Relaxed structures: In0.8125Ga0.1875As0.8125Sb0.1875/In0.6875Al0.3125As on In0.8125Al0.1875As(001)

Each layer is strained to the substrate's lattice, and an alloy is one quasirandom cell.

Bulk In0.8125Ga0.1875As0.8125Sb0.1875, strained in its (001) plane (13 As, 3 Ga, 13 In and 3 Sb atoms), relaxed in r2SCAN+rVV10:
32
Lattice="8.4952 0 0 0 8.4952 0 0 0 12.3516" pbc="T T T"
In 8.395 4.303 0.64
In 4.364 4.317 0.663
In 8.466 8.452 0.748
In 4.287 8.439 0.769
As 2.115 0.017 2.265
Sb 2.119 4.228 2.261
As 6.397 4.341 2.35
As 6.393 8.405 2.349
Ga 6.448 6.389 3.748
In 6.378 2.107 3.84
In 2.018 6.456 3.851
In 2.128 2.037 3.955
Sb 4.358 6.396 5.312
As 8.351 6.407 5.312
As 4.289 2.073 5.464
As 8.461 2.088 5.46
In 8.388 4.299 6.887
In 4.354 4.203 6.979
In 8.456 8.441 6.998
In 4.266 0.012 7.09
Sb 2.102 4.325 8.569
As 6.396 4.338 8.607
As 2.096 8.408 8.588
As 6.387 8.41 8.604
In 6.385 2.112 10.032
Ga 6.374 6.395 10.012
In 2.114 2.039 10.148
Ga 2.125 6.454 10.09
As 4.279 6.415 11.407
As 8.47 6.414 11.407
As 4.299 2.097 11.612
As 8.447 2.095 11.61

A superlattice of the two layers (6 Al, 43 As, 4 Ga, 38 In and 5 Sb atoms), relaxed in r2SCAN:
96
Lattice="8.4952 0 0 0 8.4952 0 0 0 36.1949" pbc="T T T"
In 8.395 4.231 0.682
In 0 0.023 0.817
In 4.371 4.256 0.785
In 4.265 8.485 0.876
Sb 2.099 4.19 2.331
As 2.108 0.054 2.366
As 6.423 4.312 2.421
As 6.407 8.432 2.4
Ga 6.461 6.394 3.778
In 6.387 2.1 3.922
In 2.008 6.447 3.882
In 2.126 2.045 4.067
Sb 4.359 6.392 5.328
As 8.352 6.406 5.352
As 4.3 2.069 5.534
As 8.457 2.085 5.541
In 8.389 4.305 6.931
In 4.36 4.214 7.011
In 8.457 8.428 7.046
In 4.27 8.486 7.127
Sb 2.107 4.328 8.593
As 6.396 4.34 8.632
As 2.099 8.402 8.618
As 6.388 8.404 8.639
In 6.384 2.117 10.049
Ga 6.378 6.388 10.03
Ga 2.123 6.45 10.108
In 2.113 2.039 10.167
As 4.281 6.407 11.4
As 8.468 6.399 11.417
As 4.299 2.096 11.618
As 8.445 2.103 11.625
In 4.361 4.322 13.004
In 8.401 4.305 13.019
In 4.302 8.425 13.1
In 8.45 8.442 13.083
Sb 2.139 4.244 14.619
As 2.117 8.483 14.551
As 6.376 4.351 14.696
As 6.389 8.385 14.691
In 6.357 2.106 16.142
Ga 6.426 6.382 16.114
In 2.149 1.995 16.22
In 2.041 6.481 16.196
As 8.364 6.402 17.634
As 8.48 2.093 17.677
Sb 4.35 6.482 17.716
As 4.272 1.993 17.763
In 8.476 4.254 19.148
In 4.249 4.165 19.22
In 8.444 8.492 19.24
Al 4.279 0.089 19.3
As 2.211 0.011 20.658
As 6.265 0.043 20.735
As 2.097 4.245 20.695
As 6.384 4.214 20.716
In 2.135 2.129 22.239
In 2.165 6.373 22.217
In 6.328 6.359 22.197
In 6.354 2.144 22.301
As 8.479 6.382 23.677
As 0.012 2.124 23.772
As 4.228 2.235 23.844
As 4.263 6.268 23.797
Al 4.259 4.272 25.243
In 4.265 8.481 25.227
In 8.468 8.466 25.244
In 8.473 4.286 25.255
As 2.234 4.361 26.645
As 6.251 4.255 26.733
As 2.124 8.393 26.715
As 6.362 0.001 26.803
In 2.163 2.142 28.072
Al 6.333 2.134 28.08
Al 2.16 6.366 28.077
Al 6.334 6.37 28.082
As 0.003 6.343 29.323
As 8.396 2.156 29.41
As 4.243 6.464 29.449
As 4.348 2.038 29.539
In 4.268 4.275 30.939
In 8.477 4.274 30.941
In 0.001 8.475 30.87
Al 4.255 8.475 30.904
As 2.224 0.005 32.321
As 6.278 8.464 32.298
As 2.128 4.244 32.442
As 6.37 4.272 32.48
In 2.163 2.095 33.942
In 6.34 2.06 33.873
In 2.15 6.401 33.923
In 6.356 6.432 33.943
As 8.465 2.077 35.39
As 0.004 6.421 35.438
As 4.29 2.096 35.493
As 4.255 6.4 35.489
